Relaxed structures from a DFT study of CH2CHCH2 adsorbed on Si-terminated PtSi(011) (axes b < a < c)

They can include metastable forms and reference structures, such as a clean host or a free molecule. Learned potentials proposed many of the starting structures, and made any amorphous part.

A slab (C3H5Pt48Si48), relaxed in rev-vdW-DF2 with the first 48 atoms held:
104
Lattice="13.2958 0 0 -5.9615 11.8844 0 0 0 22.5" pbc="T T F"
Si 6.135 1.099 6
Si 12.101 1.52 6
Si 1.321 4.07 6
Si 7.286 4.491 6
Si -3.494 7.041 6
Si 2.472 7.462 6
Si 4.988 10.012 6
Si -2.342 10.433 6
Pt 3.877 0.831 6.859
Pt 8.06 2.352 6.859
Pt -0.938 3.802 6.859
Pt 3.245 5.323 6.859
Pt 7.544 6.773 6.859
Pt -1.569 8.294 6.859
Pt 2.729 9.744 6.859
Pt 6.912 11.265 6.859
Pt 10.164 0.376 7.21
Pt 1.167 1.826 7.21
Pt 5.35 3.347 7.21
Pt 9.648 4.797 7.21
Pt 0.535 6.318 7.21
Pt 4.834 7.768 7.21
Pt -4.279 9.289 7.21
Pt 0.019 10.739 7.21
Si 7.906 0.108 8.069
Si 10.422 2.658 8.069
Si 3.091 3.079 8.069
Si 5.607 5.629 8.069
Si -1.723 6.051 8.069
Si 0.793 8.601 8.069
Si 6.758 9.022 8.069
Si -4.021 11.572 8.069
Si 4.608 0.151 9.099
Si 7.124 2.701 9.099
Si -0.206 3.122 9.099
Si 2.31 5.672 9.099
Si 8.275 6.093 9.099
Si -2.505 8.643 9.099
Si 3.461 9.065 9.099
Si 5.977 11.615 9.099
Pt 0.567 0.984 9.958
Pt 4.866 2.433 9.958
Pt 9.049 3.955 9.958
Pt 0.051 5.405 9.958
Pt 4.234 6.926 9.958
Pt 8.533 8.376 9.958
Pt -0.58 9.897 9.958
Pt 3.719 11.347 9.958
Pt 6.941 0.46 10.253
Pt 11.193 1.965 10.261
Pt 2.138 3.443 10.266
Pt 6.356 4.942 10.257
Pt -2.684 6.413 10.281
Pt 1.544 7.911 10.26
Pt 5.803 9.383 10.263
Pt -3.265 10.884 10.264
Si 8.933 1.658 11.031
Si 2.84 1.3 11.124
Si -1.963 4.276 11.115
Si 4.124 4.613 11.117
Si 6.515 7.24 11.126
Si -0.686 7.58 11.13
Si 1.698 10.203 11.134
Si 7.8 10.546 11.119
Si -0.423 1.223 12.277
Si 5.501 1.625 12.274
Si 8.039 4.192 12.285
Si 0.726 4.636 12.285
Si 3.242 7.176 12.298
Si 9.213 7.566 12.299
Si -1.575 10.122 12.304
Si 4.404 10.531 12.288
Pt 10.533 0.972 12.992
Pt 1.536 2.434 13.045
Pt 5.716 3.948 13.023
Pt 0.926 6.939 13.049
Pt -3.903 9.888 13.037
Pt 7.81 1.884 13.086
Pt 10.012 5.347 13.108
Pt 5.229 8.363 13.061
Pt 0.404 11.319 13.077
Pt 3.569 0.419 13.204
Pt -1.207 3.416 13.192
Pt 3.019 4.874 13.2
Pt 7.256 6.363 13.211
Pt -1.797 7.81 13.214
Pt 2.454 9.359 13.246
Pt 6.699 10.818 13.203
Si 9.801 3.053 14.075
Si 2.699 11.701 14.12
Si 1.298 0.175 14.17
Si 3.81 2.716 14.164
Si -0.972 5.683 14.197
Si 4.97 6.093 14.162
Si 7.502 8.662 14.171
Si 0.147 9.078 14.155
C 8.419 1.66 16.014
H 7.355 1.909 16.007
C 9.379 2.757 15.98
C 8.788 0.259 16.051
H 8.951 3.706 16.335
H 9.802 0.043 16.412
H 10.336 2.541 16.476
H 2.069 11.499 16.52

A slab (C3H5Pt48Si48), relaxed in rev-vdW-DF2 with the first 48 atoms held:
104
Lattice="13.2958 0 0 -5.9615 11.8844 0 0 0 22.5" pbc="T T F"
Si 6.135 1.099 6
Si 12.101 1.52 6
Si 1.321 4.07 6
Si 7.286 4.491 6
Si -3.494 7.041 6
Si 2.472 7.462 6
Si 4.988 10.012 6
Si -2.342 10.433 6
Pt 3.877 0.831 6.859
Pt 8.06 2.352 6.859
Pt -0.938 3.802 6.859
Pt 3.245 5.323 6.859
Pt 7.544 6.773 6.859
Pt -1.569 8.294 6.859
Pt 2.729 9.744 6.859
Pt 6.912 11.265 6.859
Pt 10.164 0.376 7.21
Pt 1.167 1.826 7.21
Pt 5.35 3.347 7.21
Pt 9.648 4.797 7.21
Pt 0.535 6.318 7.21
Pt 4.834 7.768 7.21
Pt -4.279 9.289 7.21
Pt 0.019 10.739 7.21
Si 7.906 0.108 8.069
Si 10.422 2.658 8.069
Si 3.091 3.079 8.069
Si 5.607 5.629 8.069
Si -1.723 6.051 8.069
Si 0.793 8.601 8.069
Si 6.758 9.022 8.069
Si -4.021 11.572 8.069
Si 4.608 0.151 9.099
Si 7.124 2.701 9.099
Si -0.206 3.122 9.099
Si 2.31 5.672 9.099
Si 8.275 6.093 9.099
Si -2.505 8.643 9.099
Si 3.461 9.065 9.099
Si 5.977 11.615 9.099
Pt 0.567 0.984 9.958
Pt 4.866 2.433 9.958
Pt 9.049 3.955 9.958
Pt 0.051 5.405 9.958
Pt 4.234 6.926 9.958
Pt 8.533 8.376 9.958
Pt -0.58 9.897 9.958
Pt 3.719 11.347 9.958
Pt 6.949 0.47 10.269
Pt 11.173 1.964 10.256
Pt 2.135 3.44 10.259
Pt 6.36 4.941 10.264
Pt -2.683 6.41 10.253
Pt 1.554 7.911 10.264
Pt 5.805 9.386 10.266
Pt -3.268 10.883 10.254
Si 2.846 1.297 11.123
Si 8.942 1.635 11.127
Si -1.959 4.257 11.107
Si 4.129 4.605 11.12
Si 6.51 7.243 11.121
Si -0.707 7.609 11.087
Si 1.709 10.215 11.118
Si 7.797 10.554 11.115
Si -0.419 1.223 12.294
Si 5.536 1.629 12.292
Si 8.034 4.16 12.293
Si 0.741 4.604 12.286
Si 3.237 7.17 12.277
Si 9.185 7.564 12.277
Si -1.581 10.12 12.296
Si 4.396 10.57 12.285
Pt 10.559 0.99 13.036
Pt 5.716 3.946 13.04
Pt 10.023 5.351 13.02
Pt 0.902 6.927 13.011
Pt 5.21 8.373 13.044
Pt -3.909 9.884 13.012
Pt 1.554 2.428 13.056
Pt 0.396 11.306 13.069
Pt 3.582 0.417 13.205
Pt 7.827 1.864 13.208
Pt -1.219 3.413 13.222
Pt 3.03 4.881 13.205
Pt 7.246 6.351 13.193
Pt -1.828 7.814 13.204
Pt 2.464 9.359 13.209
Pt 6.695 10.808 13.2
Si 9.772 3.129 14.137
Si -0.963 5.711 14.103
Si 0.192 9.047 14.098
Si 1.306 0.152 14.163
Si 3.822 2.715 14.164
Si 4.972 6.121 14.168
Si 7.482 8.647 14.157
Si 2.699 11.63 14.185
C -1.619 7.713 15.541
H -2.663 7.914 15.804
C -0.652 8.854 15.801
C -1.144 6.312 15.896
H -1.192 9.793 16.006
H -1.926 5.726 16.403
H -0.218 6.287 16.486
H 0.058 8.659 16.622

A slab (C3H5Pt48Si48), relaxed in rev-vdW-DF2 with the first 48 atoms held:
104
Lattice="13.2958 0 0 -5.9615 11.8844 0 0 0 22.5" pbc="T T F"
Si 6.135 1.099 6
Si 12.101 1.52 6
Si 1.321 4.07 6
Si 7.286 4.491 6
Si -3.494 7.041 6
Si 2.472 7.462 6
Si 4.988 10.012 6
Si -2.342 10.433 6
Pt 3.877 0.831 6.859
Pt 8.06 2.352 6.859
Pt -0.938 3.802 6.859
Pt 3.245 5.323 6.859
Pt 7.544 6.773 6.859
Pt -1.569 8.294 6.859
Pt 2.729 9.744 6.859
Pt 6.912 11.265 6.859
Pt 10.164 0.376 7.21
Pt 1.167 1.826 7.21
Pt 5.35 3.347 7.21
Pt 9.648 4.797 7.21
Pt 0.535 6.318 7.21
Pt 4.834 7.768 7.21
Pt -4.279 9.289 7.21
Pt 0.019 10.739 7.21
Si 7.906 0.108 8.069
Si 10.422 2.658 8.069
Si 3.091 3.079 8.069
Si 5.607 5.629 8.069
Si -1.723 6.051 8.069
Si 0.793 8.601 8.069
Si 6.758 9.022 8.069
Si -4.021 11.572 8.069
Si 4.608 0.151 9.099
Si 7.124 2.701 9.099
Si -0.206 3.122 9.099
Si 2.31 5.672 9.099
Si 8.275 6.093 9.099
Si -2.505 8.643 9.099
Si 3.461 9.065 9.099
Si 5.977 11.615 9.099
Pt 0.567 0.984 9.958
Pt 4.866 2.433 9.958
Pt 9.049 3.955 9.958
Pt 0.051 5.405 9.958
Pt 4.234 6.926 9.958
Pt 8.533 8.376 9.958
Pt -0.58 9.897 9.958
Pt 3.719 11.347 9.958
Pt -3.245 10.88 10.245
Pt 6.951 0.471 10.265
Pt 11.17 1.972 10.263
Pt 2.131 3.438 10.284
Pt 6.36 4.941 10.268
Pt -2.679 6.412 10.263
Pt 1.547 7.914 10.268
Pt 5.801 9.379 10.27
Si 7.792 10.574 11.036
Si 2.853 1.303 11.121
Si 8.936 1.644 11.117
Si -1.975 4.273 11.126
Si 4.128 4.611 11.129
Si 6.51 7.234 11.13
Si -0.685 7.578 11.121
Si 1.693 10.213 11.124
Si -0.457 1.244 12.278
Si 5.525 1.655 12.293
Si 8.044 4.21 12.295
Si 0.72 4.598 12.3
Si 3.236 7.149 12.295
Si 9.204 7.572 12.299
Si -1.576 10.139 12.278
Si 4.352 10.549 12.271
Pt -3.918 9.898 12.949
Pt 10.519 0.98 13.039
Pt 0.913 6.916 13.041
Pt 0.394 11.344 13.043
Pt 1.512 2.398 13.113
Pt 5.732 3.972 13.052
Pt 10.016 5.402 13.069
Pt 5.195 8.35 13.076
Pt 6.659 10.822 13.1
Pt 3.574 0.434 13.205
Pt 7.824 1.904 13.197
Pt -1.252 3.404 13.212
Pt 3.015 4.85 13.213
Pt -1.789 7.84 13.202
Pt 2.429 9.334 13.206
Pt 7.249 6.407 13.25
Si 1.278 0.078 14.103
Si 7.479 8.753 14.099
Si 3.822 2.706 14.17
Si 9.762 3.131 14.173
Si -0.992 5.693 14.168
Si 4.948 6.102 14.184
Si 0.146 9.083 14.166
Si 2.656 11.632 14.162
C 7.833 9.063 16.061
H -3.454 9.89 16.084
C -4.516 10.146 16.126
C -4.864 11.541 16.067
H 8.231 8.104 16.417
H -5.885 11.797 16.376
H 1.85 0.326 16.507
H 6.838 9.275 16.475
